Relaxed point defects in Cd4ZnSe5 (R3m)

Each is one defect in a periodic cell, named by the atoms that it adds and removes. Nearby atoms may have rearranged, and its site needn't be the most stable one. Unless it was free, the lattice is the bulk crystal's, which may come from another functional.

One Se vacancy (Cd28Se34Zn7, charge -2), relaxed in r2SCAN:
69
Lattice="-8.527 -7.3846 0 2.1317 -11.0769 0 0 -2.4615 17.5241" pbc="T T T"
Cd 0.33 -6.763 -0.001
Se -4.33 -14.725 2.293
Se -6.401 -18.429 2.603
Se -6.43 -11.066 2.638
Se -2.171 -11.061 2.606
Se -4.288 -7.371 2.619
Se -2.149 -3.683 2.618
Se -0.039 -7.391 2.673
Cd -4.38 -4.849 3.431
Cd -6.349 -15.93 3.501
Cd -4.313 -12.378 3.496
Cd -0.013 -12.28 3.526
Cd -6.414 -8.619 3.558
Cd -2.159 -8.616 3.59
Cd -0.01 -4.935 3.6
Se -6.379 -15.998 6.207
Se -4.265 -12.326 6.204
Se 0.006 -12.288 6.218
Se -6.395 -8.613 6.242
Se -4.264 -4.914 6.164
Se -2.151 -8.614 6.269
Se -0.011 -4.921 6.275
Zn -4.24 -17.222 6.922
Zn -6.39 -13.558 6.947
Zn -2.123 -13.545 6.909
Zn -4.271 -9.872 6.943
Zn 0.007 -9.833 6.939
Zn 0.004 -2.459 6.943
Zn -2.135 -6.154 6.965
Se -4.236 -17.234 9.373
Se -6.406 -13.558 9.402
Se -2.096 -13.537 9.364
Se -4.249 -9.86 9.404
Se 0.001 -9.829 9.402
Se -2.08 -6.178 9.442
Se 0.016 -2.459 9.392
Cd -4.237 -14.764 10.329
Cd -6.385 -18.453 10.351
Cd -6.384 -11.093 10.367
Cd -2.113 -11.096 10.395
Cd -4.245 -7.388 10.381
Cd -2.111 -3.698 10.376
Cd 0.049 -7.417 10.535
Se -4.236 -14.784 12.942
Se -6.352 -18.444 12.967
Se -6.367 -11.115 13.001
Se -2.123 -11.104 13.04
Se -4.208 -7.382 13.02
Se -2.049 -3.669 13.019
Se 0.246 -7.545 13.18
Cd -2.089 -15.952 13.958
Cd -4.252 -12.377 14.031
Cd 0.077 -12.265 14.031
Cd -6.384 -8.646 13.956
Cd -2.046 -8.608 14.001
Cd 0.037 -5.03 13.985
Cd -6 -16.194 14.491
Se -2.143 -15.859 16.595
Se -2.223 -8.717 16.632
Se -6.407 -8.529 16.589
Se -0.008 -4.935 16.62
Se -4.548 -12.558 16.66
Se 0.057 -11.946 16.667
Cd -4.713 -16.874 16.832
Cd 2.087 -13.498 17.427
Cd -2.105 -13.327 17.429
Cd -2.213 -6.188 17.442
Cd -6.755 -14.257 17.501
Cd -4.406 -10.02 17.463

One Se vacancy (Cd28Se34Zn7, charge +1, atomic moments summing to 0.6 μB), relaxed in r2SCAN:
69
Lattice="-8.527 -7.3846 0 2.1317 -11.0769 0 0 -2.4615 17.5241" pbc="T T T"
Se -6.402 -18.555 2.636
Se -4.183 -14.731 2.639
Se -2.151 -11.089 2.6
Se -6.392 -11.048 2.597
Se -4.236 -7.401 2.604
Se -0.064 -7.33 2.643
Se -2.133 -3.694 2.626
Cd -6.39 -16.01 2.885
Cd -4.297 -12.263 3.577
Cd -0.066 -12.325 3.574
Cd -2.142 -8.673 3.583
Cd -6.333 -8.608 3.585
Cd -4.218 -4.98 3.575
Cd 0.028 -4.854 3.571
Se -0.069 -12.383 6.231
Se -4.208 -12.258 6.236
Se -6.397 -8.689 6.241
Se -2.207 -8.601 6.24
Se -4.172 -4.94 6.233
Se -0.026 -4.834 6.229
Zn -2.148 -13.61 6.992
Zn -4.275 -9.846 6.967
Zn -2.065 -6.145 6.991
Zn -0.055 -2.423 6.99
Zn -6.388 -12.785 7.146
Zn -0.629 -10.205 7.134
Zn -5.755 -6.532 7.136
Se -4.288 -17.214 9.393
Se -6.392 -13.554 9.4
Se -2.11 -13.504 9.417
Se -4.263 -9.843 9.416
Se 0.029 -9.829 9.393
Se -2.168 -6.148 9.419
Se 0.011 -2.492 9.415
Cd -6.391 -18.515 10.347
Cd -4.213 -14.744 10.344
Cd -0.041 -7.356 10.342
Cd -6.373 -11.087 10.406
Cd -2.119 -11.045 10.4
Cd -4.293 -7.393 10.399
Cd -2.133 -3.693 10.375
Se -6.394 -18.454 12.979
Se -4.274 -14.772 12.975
Se -6.399 -11.067 13.024
Se -2.126 -11.079 13.019
Se -4.273 -7.383 13.017
Se 0.009 -7.396 12.973
Se -2.129 -3.68 13.003
Cd -6.392 -16.006 13.936
Cd -2.134 -15.987 13.912
Cd -4.264 -12.319 13.921
Cd 0.018 -12.302 13.947
Cd -2.125 -8.61 13.92
Cd -0.008 -4.942 13.912
Cd -6.408 -8.605 13.955
Se -2.106 -15.978 16.549
Se 0 -4.961 16.549
Se -6.393 -16.021 16.579
Se -4.263 -12.31 16.557
Se 0.023 -12.29 16.591
Se -6.415 -8.604 16.597
Se -2.159 -8.602 16.556
Cd -4.215 -17.202 17.484
Cd -6.382 -13.554 17.475
Cd -2.122 -13.523 17.476
Cd -4.277 -9.856 17.479
Cd -0.041 -9.817 17.489
Cd -2.134 -6.156 17.511
Cd 0 -2.523 17.48

One interstitial Se atom (Cd28Se36Zn7, charge -2), relaxed in r2SCAN:
71
Lattice="-8.527 -7.3846 0 2.1317 -11.0769 0 0 -2.4615 17.5241" pbc="T T T"
Cd -4.279 -14.751 0.039
Cd -6.382 -11.086 0.007
Cd -2.13 -11.07 0.027
Cd -4.262 -7.389 -0.001
Cd -0.001 -7.386 0.045
Cd -8.508 -7.379 0.055
Cd -2.126 -3.685 0.122
Se -6.378 -11.094 2.627
Se -2.107 -11.044 2.645
Se -4.287 -7.373 2.621
Se -6.375 -18.44 2.672
Se -4.258 -14.756 2.658
Se 0.007 -7.374 2.665
Se -2.124 -3.681 2.718
Cd -4.23 -12.295 3.626
Cd -6.391 -8.64 3.632
Cd -2.149 -8.579 3.628
Cd -6.384 -15.981 3.703
Cd 0.009 -12.271 3.754
Cd -4.271 -4.939 3.755
Cd 0.036 -4.915 3.764
Se 0.13 -11.555 6.246
Se -4.988 -5.277 6.228
Se -2.168 -3.747 6.243
Se -6.385 -15.97 6.337
Se -3.897 -12.274 6.259
Se -6.545 -8.972 6.259
Se -2.358 -8.351 6.264
Se 0.622 -5.342 6.254
Zn -4.66 -17.698 6.916
Zn -5.834 -13.618 6.947
Zn -4.275 -9.863 6.924
Zn -0.167 -9.306 6.916
Zn -1.608 -13.14 6.961
Zn -2.774 -5.972 6.984
Zn 0.053 -3.075 6.967
Se -4.341 -17.338 9.412
Se -6.278 -13.549 9.428
Se -2.095 -13.49 9.4
Se -4.268 -9.857 9.402
Se -0.046 -9.744 9.414
Se -2.213 -6.169 9.41
Se 0.006 -2.529 9.404
Cd -6.5 -18.503 10.281
Cd -4.183 -14.854 10.275
Cd -2.119 -11.05 10.349
Cd 0.021 -7.293 10.277
Cd -2.145 -3.715 10.31
Cd -6.383 -11.097 10.354
Cd -4.314 -7.413 10.364
Se -6.427 -18.472 12.96
Se -4.24 -14.798 12.961
Se -6.4 -11.079 13.016
Se -2.129 -11.055 13.011
Se -4.274 -7.391 13.023
Se -0.001 -7.35 12.961
Se -2.139 -3.698 12.995
Cd -6.401 -16.002 13.89
Cd -4.256 -12.335 13.902
Cd -0.007 -12.321 13.949
Cd -6.425 -8.608 13.936
Cd -2.124 -16.006 13.974
Cd -2.112 -8.592 13.953
Cd -0.012 -4.918 13.972
Se -6.406 -16.004 16.543
Se -4.257 -12.311 16.549
Se -2.122 -16.003 16.611
Se 0.012 -12.307 16.589
Se -6.399 -8.596 16.577
Se -2.123 -8.591 16.595
Se -0.006 -4.918 16.609

One interstitial Se atom (Cd28Se36Zn7, charge -1, atomic moments summing to 0.7 μB), relaxed in r2SCAN:
71
Lattice="-8.527 -7.3846 0 2.1317 -11.0769 0 0 -2.4615 17.5241" pbc="T T T"
Cd -4.302 -14.733 0.042
Cd -2.154 -11.051 0.045
Cd 2.112 -11.057 0.039
Cd -4.272 -7.355 0.012
Cd -0.022 -7.35 0.047
Cd -2.168 -3.651 0.026
Se -6.393 -11.015 2.547
Se -4.302 -7.338 2.646
Se -2.182 -3.633 2.636
Se -6.407 -18.415 2.669
Se -4.298 -14.705 2.674
Se -2.177 -11.043 2.675
Se -0.039 -7.335 2.691
Cd -6.415 -15.952 3.643
Cd -6.417 -8.61 3.635
Cd -2.182 -8.577 3.619
Cd -0.025 -4.855 3.629
Cd -4.339 -12.247 3.689
Cd -0.024 -12.25 3.655
Cd -4.3 -4.891 3.662
Se -7.373 -12.012 5.987
Se -1.692 -4.193 6.221
Se -6.48 -15.965 6.294
Se -3.911 -12.371 6.299
Se 0.102 -11.965 6.268
Se -6.392 -8.612 6.286
Se -2.28 -8.554 6.277
Se -4.736 -5.035 6.269
Zn -1.684 -13.701 6.885
Zn -4.542 -17.359 7.005
Zn -5.98 -13.642 7.031
Zn -4.282 -9.945 6.951
Zn -0.112 -9.646 6.97
Zn -2.659 -6.233 7.047
Zn 0.029 -2.478 6.966
Se -2.093 -13.601 9.354
Se -4.292 -9.909 9.411
Se -0.039 -9.842 9.429
Se -0.015 -2.504 9.426
Se -4.334 -17.3 9.465
Se -6.36 -13.597 9.453
Se -2.228 -6.248 9.468
Cd -4.21 -14.826 10.337
Cd -2.144 -11.151 10.299
Cd -6.418 -11.128 10.348
Cd -0.02 -7.399 10.339
Cd -2.142 -3.767 10.327
Cd -6.467 -18.516 10.376
Cd -4.346 -7.477 10.406
Se -6.435 -18.475 13.022
Se -4.268 -14.782 12.989
Se -6.419 -11.082 13.001
Se -2.135 -11.079 12.957
Se -4.299 -7.408 13.046
Se -0.018 -7.376 12.993
Se -2.155 -3.701 12.99
Cd -6.411 -16.002 13.933
Cd -4.263 -12.309 13.897
Cd -2.136 -8.631 13.942
Cd -2.145 -16.009 13.955
Cd -0.037 -12.329 13.966
Cd -6.437 -8.633 13.976
Cd -0.027 -4.922 13.951
Se -4.241 -12.257 16.535
Se -6.425 -15.971 16.575
Se -2.172 -15.967 16.592
Se -0.022 -12.276 16.609
Se -6.421 -8.584 16.611
Se -2.142 -8.578 16.585
Se -0.029 -4.891 16.582
Cd -6.375 -13.481 17.466

One interstitial Cd atom (Cd29Se35Zn7, charge +2), relaxed in r2SCAN:
71
Lattice="-8.527 -7.3846 0 2.1317 -11.0769 0 0 -2.4615 17.5241" pbc="T T T"
Cd -6.391 -6.185 1.701
Se -6.426 -18.496 2.619
Se -4.264 -14.769 2.64
Se -6.403 -11.159 2.616
Se -2.119 -11.108 2.603
Se -4.238 -7.444 2.625
Se -0.043 -7.385 2.619
Se -2.087 -3.711 2.618
Cd -6.515 -15.964 3.705
Cd -0.116 -12.416 3.693
Cd -4.249 -12.189 3.687
Cd -6.407 -8.783 3.688
Cd -2.012 -8.73 3.695
Cd 0.002 -4.96 3.663
Cd -4.14 -4.909 3.7
Se -6.396 -16.02 6.297
Se -4.259 -12.338 6.283
Se 0.01 -12.318 6.286
Se -6.396 -8.638 6.285
Se -2.147 -8.635 6.29
Se -4.262 -4.941 6.293
Se -0.002 -4.941 6.28
Zn -4.257 -17.26 6.971
Zn -6.402 -13.556 6.972
Zn -2.118 -13.558 6.982
Zn -4.27 -9.88 6.985
Zn -0.001 -9.86 6.983
Zn -2.122 -6.17 6.977
Zn 0.011 -2.495 6.98
Se -4.263 -17.252 9.397
Se -6.389 -13.551 9.396
Se -2.129 -13.552 9.402
Se -4.271 -9.858 9.408
Se -0.002 -9.861 9.405
Se -2.128 -6.167 9.401
Se 0.005 -2.468 9.406
Cd -6.396 -18.47 10.327
Cd -4.259 -14.791 10.307
Cd -6.398 -11.097 10.325
Cd -2.136 -11.092 10.313
Cd -4.257 -7.396 10.319
Cd 0.006 -7.399 10.31
Cd -2.124 -3.707 10.312
Se -4.26 -14.779 12.948
Se 0.002 -7.389 12.947
Se -6.413 -18.444 12.977
Se -6.399 -11.102 12.977
Se -2.139 -11.078 12.951
Se -4.24 -7.373 12.97
Se -2.126 -3.689 12.952
Cd -6.391 -8.619 13.712
Cd -6.392 -15.976 13.877
Cd -2.124 -15.982 13.865
Cd -4.248 -12.327 13.861
Cd -0.016 -12.315 13.86
Cd -2.111 -8.631 13.865
Cd -0.019 -4.944 13.868
Se -6.438 -15.978 16.531
Se -2.085 -15.983 16.524
Se -4.273 -12.366 16.521
Se -0.045 -12.271 16.518
Se -2.09 -8.586 16.522
Se -0.001 -4.973 16.524
Se -6.39 -8.61 16.558
Cd -4.262 -17.069 17.394
Cd 1.996 -13.615 17.356
Cd -4.119 -9.935 17.367
Cd -6.4 -13.538 17.501
Cd -2.129 -13.543 17.472
Cd 0 -9.844 17.5
Cd -2.132 -6.157 17.502

One interstitial Zn atom (Cd28Se35Zn8, charge +2), relaxed in r2SCAN:
71
Lattice="-8.527 -7.3846 0 2.1317 -11.0769 0 0 -2.4615 17.5241" pbc="T T T"
Zn -6.388 -6.15 1.762
Se -6.303 -18.398 2.621
Se -4.264 -14.868 2.615
Se -6.386 -11.149 2.638
Se -2.125 -11.077 2.625
Se -0.073 -7.353 2.641
Se -4.341 -7.335 2.621
Se -2.072 -3.641 2.637
Cd -6.529 -15.908 3.729
Cd -0.063 -12.326 3.686
Cd -4.241 -12.228 3.686
Cd -6.392 -8.769 3.719
Cd -2.077 -8.674 3.689
Cd 0.001 -4.922 3.681
Cd -4.123 -4.846 3.722
Se -6.403 -15.989 6.321
Se -4.261 -12.327 6.288
Se 0.021 -12.287 6.286
Se -6.396 -8.618 6.314
Se -2.155 -8.612 6.294
Se -4.264 -4.911 6.315
Se -0.009 -4.92 6.299
Zn -4.262 -17.232 6.993
Zn -6.411 -13.528 7.003
Zn -2.107 -13.526 6.993
Zn -4.27 -9.867 6.998
Zn -0.007 -9.838 7.006
Zn -2.131 -6.15 6.997
Zn 0.01 -2.477 7.001
Se -4.264 -17.234 9.421
Se -6.394 -13.521 9.428
Se -2.124 -13.532 9.415
Se -4.268 -9.851 9.426
Se 0.004 -9.848 9.43
Se -2.143 -6.162 9.424
Se 0.001 -2.456 9.429
Cd -4.259 -14.768 10.324
Cd -2.13 -11.078 10.345
Cd 0.002 -7.383 10.33
Cd -2.129 -3.7 10.335
Cd -6.39 -18.464 10.363
Cd -6.398 -11.068 10.373
Cd -4.271 -7.393 10.358
Se -6.394 -18.459 13.021
Se -4.267 -14.773 12.967
Se -6.397 -11.079 13.03
Se -2.134 -11.077 12.984
Se -4.263 -7.386 13.016
Se -0.001 -7.385 12.969
Se -2.129 -3.691 12.975
Cd -6.397 -15.984 13.89
Cd -2.132 -15.984 13.878
Cd -4.247 -12.326 13.89
Cd -0.011 -12.318 13.89
Cd -6.391 -8.618 13.868
Cd -2.114 -8.624 13.89
Cd -0.016 -4.94 13.894
Se -6.436 -15.975 16.547
Se -2.085 -15.984 16.539
Se -2.089 -8.593 16.548
Se -4.271 -12.356 16.55
Se -0.036 -12.277 16.55
Se -0.002 -4.969 16.551
Se -6.392 -8.614 16.748
Cd -4.262 -17.063 17.417
Cd 1.992 -13.625 17.424
Cd -4.115 -9.932 17.422
Cd -6.4 -13.536 17.517
Cd -2.129 -13.545 17.488
Cd 0.008 -9.848 17.52
Cd -2.134 -6.163 17.516

Cd in place of one Se atom (Cd29Se34Zn7, charge +4), relaxed in r2SCAN:
70
Lattice="-8.527 -7.3846 0 2.1317 -11.0769 0 0 -2.4615 17.5241" pbc="T T T"
Se -6.403 -18.556 2.635
Se -4.196 -14.749 2.631
Se -2.158 -11.101 2.586
Se -6.391 -11.049 2.581
Se -4.23 -7.412 2.592
Se -0.054 -7.342 2.629
Se -2.135 -3.704 2.616
Cd -6.394 -16.023 2.852
Cd -4.305 -12.282 3.485
Cd -0.065 -12.332 3.479
Cd -2.13 -8.681 3.488
Cd -6.334 -8.609 3.496
Cd -4.226 -4.987 3.479
Cd 0.031 -4.869 3.47
Se -0.09 -12.378 6.175
Se -4.193 -12.26 6.181
Se -6.394 -8.691 6.191
Se -2.213 -8.578 6.185
Se -4.133 -4.952 6.178
Se -0.008 -4.795 6.171
Zn -4.27 -9.849 6.841
Zn -2.139 -13.621 6.927
Zn -2.023 -6.121 6.931
Zn -0.073 -2.395 6.928
Zn -6.375 -12.69 7.067
Zn -0.744 -10.254 7.068
Zn -5.65 -6.582 7.066
Cd -6.391 -15.989 8.599
Se -2.056 -13.497 9.346
Se -4.248 -9.844 9.314
Se -2.205 -6.095 9.348
Se -0.005 -2.54 9.345
Se -4.248 -17.246 9.36
Se -6.39 -13.508 9.363
Se -0.021 -9.835 9.358
Cd -2.131 -3.684 10.44
Cd -6.415 -18.677 10.47
Cd -4.061 -14.671 10.472
Cd -2.326 -11.177 10.511
Cd -6.367 -10.818 10.506
Cd -4.08 -7.512 10.493
Cd -0.185 -7.244 10.474
Se -6.392 -18.449 13.016
Se -4.285 -14.756 13.015
Se -6.394 -11.105 13.039
Se -2.096 -11.041 13.043
Se -4.328 -7.369 13.028
Se -0.004 -7.401 13.016
Se -2.137 -3.677 13.013
Cd -6.398 -16 13.985
Cd -2.136 -15.971 13.956
Cd -4.223 -12.295 13.975
Cd 0.024 -12.315 13.998
Cd -6.431 -8.651 14.011
Cd -2.175 -8.567 13.971
Cd -0.031 -4.939 13.958
Se -6.395 -16.027 16.591
Se -2.11 -15.988 16.56
Se -4.262 -12.314 16.572
Se 0.024 -12.297 16.607
Se -6.421 -8.612 16.616
Se -2.165 -8.605 16.572
Se -0.001 -4.966 16.561
Cd -4.219 -17.209 17.47
Cd -6.384 -13.56 17.454
Cd -2.121 -13.532 17.458
Cd -4.281 -9.861 17.466
Cd -0.044 -9.823 17.467
Cd -2.135 -6.16 17.496
Cd -0.003 -2.533 17.475

Cd in place of one Se atom (Cd29Se34Zn7, charge -2), relaxed in r2SCAN:
70
Lattice="-8.527 -7.3846 0 2.1317 -11.0769 0 0 -2.4615 17.5241" pbc="T T T"
Cd 0.027 -6.627 0.079
Cd -4.04 -14.532 0.156
Cd -6.824 -11.686 0.2
Se -6.382 -18.433 2.586
Se -2.107 -11.069 2.595
Se -4.25 -7.417 2.595
Se -2.069 -3.708 2.604
Se -0.031 -7.406 2.696
Se -4.167 -14.795 2.81
Se -6.372 -11.057 2.772
Cd 0.029 -12.31 3.521
Cd -6.388 -15.989 3.57
Cd -4.212 -12.299 3.609
Cd -6.395 -8.567 3.585
Cd -2.15 -8.645 3.619
Cd -4.154 -4.98 3.598
Cd 0.033 -4.96 3.64
Se -6.396 -16.004 6.244
Se 0.029 -12.298 6.196
Se -4.242 -12.299 6.278
Se -6.399 -8.61 6.253
Se -2.158 -8.624 6.282
Se -0.007 -4.953 6.282
Se -4.242 -4.922 6.262
Zn -4.249 -17.23 6.921
Zn -6.378 -13.55 6.941
Zn -2.085 -13.528 6.91
Zn 0 -9.851 6.925
Zn 0.01 -2.493 6.902
Zn -4.274 -9.856 6.975
Zn -2.148 -6.16 6.961
Se 0.009 -2.544 9.337
Se -4.264 -17.225 9.357
Se -6.386 -13.544 9.381
Se -2.068 -13.501 9.353
Se -4.271 -9.851 9.428
Se -0.027 -9.858 9.371
Se -2.191 -6.126 9.394
Cd -6.397 -18.532 10.19
Cd -4.197 -14.744 10.263
Cd -0.041 -7.368 10.253
Cd -6.392 -11.1 10.392
Cd -2.139 -11.081 10.414
Cd -4.292 -7.386 10.377
Cd -2.122 -3.682 10.41
Se -6.412 -18.605 12.782
Se -4.273 -14.775 12.862
Se -0.13 -7.324 12.859
Se -0.009 -14.711 13.039
Se -6.39 -11.077 13.021
Se -4.293 -7.37 13.002
Se -2.198 -11.114 13.052
Cd -6.519 -16.071 13.652
Cd -2.173 -15.974 13.948
Cd -4.326 -12.41 14.048
Cd 0.016 -12.228 14.036
Cd -6.433 -8.59 13.996
Cd -2.15 -8.625 13.971
Cd -0.012 -4.926 13.979
Cd -6.094 -16.367 16.198
Se -1.894 -15.798 16.57
Se -2.4 -8.673 16.592
Se -6.333 -8.518 16.629
Se 0.097 -4.836 16.612
Se -4.522 -12.684 16.673
Se 0.062 -11.848 16.66
Cd 2.09 -13.387 17.409
Cd -2.047 -13.292 17.427
Cd -4.463 -10.165 17.434
Cd -2.038 -6.174 17.43

Cd in place of one Se atom (Cd29Se34Zn7, charge -4), relaxed in r2SCAN:
70
Lattice="-8.527 -7.3846 0 2.1317 -11.0769 0 0 -2.4615 17.5241" pbc="T T T"
Cd -4.857 -15.176 0.078
Cd 0.545 -7.662 0.344
Se -6.403 -11.097 2.484
Se -6.394 -18.466 2.637
Se -2.164 -11.136 2.605
Se -4.26 -7.411 2.643
Se -2.128 -3.715 2.596
Se -4.24 -14.85 2.717
Se -0.038 -7.467 2.938
Cd -4.327 -12.344 3.525
Cd -0.009 -12.337 3.545
Cd -6.395 -8.706 3.544
Cd -4.211 -4.963 3.624
Cd 0.035 -4.9 3.552
Cd -6.348 -16.049 3.719
Cd -2.215 -8.723 3.657
Se -4.272 -12.302 6.201
Se 0.017 -12.3 6.211
Se -6.397 -8.618 6.225
Se 0 -4.913 6.233
Se -6.389 -16.017 6.349
Se -2.152 -8.645 6.317
Se -4.262 -4.924 6.276
Zn -6.392 -13.522 6.893
Zn -2.121 -13.522 6.859
Zn -4.282 -9.864 6.929
Zn -0.001 -9.874 6.948
Zn -2.129 -6.153 6.913
Zn 0.012 -2.468 6.919
Zn -4.238 -17.268 6.958
Se -6.394 -13.506 9.342
Se -2.092 -13.473 9.303
Se -4.259 -17.257 9.409
Se -4.291 -9.831 9.385
Se 0.016 -9.849 9.394
Se -2.163 -6.119 9.363
Se -0.019 -2.441 9.375
Cd -4.22 -14.747 10.193
Cd -6.42 -11.065 10.348
Cd -2.142 -11.045 10.345
Cd -0.019 -7.359 10.258
Cd -6.393 -18.472 10.432
Cd -4.243 -7.381 10.411
Cd -2.154 -3.67 10.363
Se -4.078 -14.59 12.796
Se -0.011 -7.291 12.863
Se -6.37 -18.283 13.038
Se -0.073 -14.679 12.994
Se -6.4 -11.016 12.972
Se -2.073 -10.955 12.967
Se -4.206 -7.371 13.045
Cd -6.242 -15.651 13.844
Cd -4.205 -12.194 13.936
Cd -0.049 -4.854 13.881
Cd -2.177 -15.985 14.049
Cd 0.055 -12.206 13.981
Cd -6.41 -8.535 13.962
Cd -2.03 -8.541 14.092
Cd -6.464 -15.824 16.456
Se -0.242 -4.814 16.504
Se -0.194 -12.395 16.608
Se -4.181 -12.168 16.566
Se -6.304 -8.914 16.566
Se -2.497 -16.287 16.652
Se -1.665 -8.699 16.697
Cd -6.49 -13.314 17.241
Cd -2.282 -13.802 17.435
Cd -2.306 -6.236 17.411
Cd 2.035 -13.486 17.478
Cd -3.944 -9.706 17.498

Cd in place of one Se atom (Cd29Se34Zn7, charge +1, atomic moments summing to 0.5 μB), relaxed in r2SCAN:
70
Lattice="-8.527 -7.3846 0 2.1317 -11.0769 0 0 -2.4615 17.5241" pbc="T T T"
Se -6.404 -18.54 2.638
Se -6.391 -11.052 2.609
Se -2.14 -11.076 2.633
Se -4.261 -7.386 2.616
Se -2.128 -3.692 2.63
Se -4.223 -14.75 2.662
Se -0.034 -7.353 2.671
Cd -6.393 -16.035 3.253
Cd -4.289 -12.274 3.572
Cd -0.048 -12.329 3.603
Cd -6.355 -8.614 3.607
Cd -2.157 -8.637 3.594
Cd -4.227 -4.954 3.583
Cd 0.026 -4.872 3.571
Se -4.211 -12.262 6.238
Se -2.261 -8.565 6.244
Se -4.123 -4.916 6.233
Se -0.012 -4.82 6.236
Cd -6.388 -16.401 6.262
Se -0.058 -12.328 6.254
Se -6.405 -8.667 6.257
Zn -0.313 -9.907 6.929
Zn -6.089 -6.251 6.911
Zn -2.108 -13.585 6.994
Zn -4.298 -9.825 6.972
Zn -2.083 -6.148 6.999
Zn -0.052 -2.392 6.981
Zn -6.384 -12.843 7.123
Se -4.251 -17.239 9.344
Se -6.393 -13.571 9.389
Se -2.117 -13.523 9.416
Se -4.27 -9.859 9.414
Se 0.002 -9.854 9.355
Se -2.145 -6.151 9.424
Se 0.012 -2.47 9.412
Cd -6.383 -18.467 10.325
Cd -4.216 -14.794 10.326
Cd -0.038 -7.411 10.337
Cd -6.389 -11.091 10.393
Cd -2.125 -11.064 10.374
Cd -4.275 -7.404 10.374
Cd -2.121 -3.69 10.366
Se -6.394 -18.464 12.962
Se -4.273 -14.781 12.962
Se -6.399 -11.08 13.012
Se -2.127 -11.083 13.002
Se -4.26 -7.391 13.003
Se 0.01 -7.4 12.97
Se -2.135 -3.691 12.995
Cd -6.391 -16.017 13.933
Cd -2.14 -16.001 13.924
Cd -4.259 -12.329 13.92
Cd 0.014 -12.309 13.94
Cd -6.401 -8.612 13.937
Cd -2.119 -8.622 13.935
Cd -0.01 -4.945 13.917
Se -6.396 -16.018 16.58
Se -2.126 -15.992 16.569
Se -4.26 -12.313 16.561
Se 0.008 -12.298 16.588
Se -6.406 -8.607 16.584
Se -2.14 -8.613 16.577
Se -0.001 -4.943 16.558
Cd -4.244 -17.223 17.512
Cd -6.387 -13.55 17.481
Cd -2.127 -13.535 17.503
Cd -4.273 -9.857 17.489
Cd -0.017 -9.837 17.52
Cd -2.133 -6.155 17.508
Cd 0 -2.493 17.486

Cd in place of one Se atom (Cd29Se34Zn7, charge +3, atomic moments summing to 0.5 μB), relaxed in r2SCAN:
70
Lattice="-8.527 -7.3846 0 2.1317 -11.0769 0 0 -2.4615 17.5241" pbc="T T T"
Se -6.402 -18.547 2.641
Se -4.194 -14.747 2.64
Se -6.394 -11.05 2.6
Se -2.156 -11.097 2.607
Se -4.232 -7.408 2.614
Se -0.055 -7.342 2.642
Se -2.134 -3.701 2.638
Cd -6.391 -16.015 2.922
Cd -4.303 -12.28 3.528
Cd -0.06 -12.327 3.523
Cd -2.132 -8.677 3.539
Cd -6.34 -8.609 3.535
Cd -4.227 -4.983 3.529
Cd 0.03 -4.871 3.524
Se -0.075 -12.382 6.208
Se -4.212 -12.271 6.214
Se -6.4 -8.687 6.219
Se -2.206 -8.598 6.224
Se -4.155 -4.951 6.215
Se -0.018 -4.817 6.211
Zn -4.279 -9.855 6.915
Zn -2.144 -13.611 6.973
Zn -2.048 -6.142 6.977
Zn -0.057 -2.408 6.984
Zn -6.389 -12.812 7.09
Zn -0.634 -10.212 7.089
Zn -5.766 -6.523 7.085
Cd -6.385 -15.979 7.831
Se -4.312 -17.195 9.381
Se -6.395 -13.582 9.388
Se -2.087 -13.49 9.388
Se -4.258 -9.846 9.363
Se 0.06 -9.801 9.372
Se -2.189 -6.131 9.392
Se 0.008 -2.512 9.395
Cd -6.397 -18.594 10.442
Cd -4.138 -14.695 10.446
Cd -2.185 -11.078 10.435
Cd -6.367 -10.998 10.443
Cd -4.225 -7.441 10.43
Cd -0.118 -7.302 10.447
Cd -2.135 -3.688 10.404
Se -6.395 -18.452 13.017
Se -4.274 -14.76 13.019
Se -6.396 -11.089 13.021
Se -2.106 -11.051 13.013
Se -4.304 -7.371 13.01
Se 0 -7.394 13.017
Se -2.132 -3.676 13
Cd -2.124 -15.981 13.946
Cd -4.239 -12.294 13.95
Cd -2.159 -8.588 13.95
Cd -0.019 -4.929 13.945
Cd -6.394 -16 13.973
Cd 0.012 -12.31 13.979
Cd -6.413 -8.629 13.983
Se -6.395 -16.022 16.597
Se -2.107 -15.986 16.566
Se -4.26 -12.309 16.568
Se 0.018 -12.295 16.605
Se -6.415 -8.612 16.608
Se -2.164 -8.603 16.568
Se -0.003 -4.96 16.565
Cd -4.22 -17.211 17.479
Cd -6.383 -13.553 17.467
Cd -2.125 -13.529 17.475
Cd -4.278 -9.858 17.482
Cd -0.043 -9.822 17.479
Cd -2.134 -6.159 17.513
Cd -0.003 -2.522 17.479
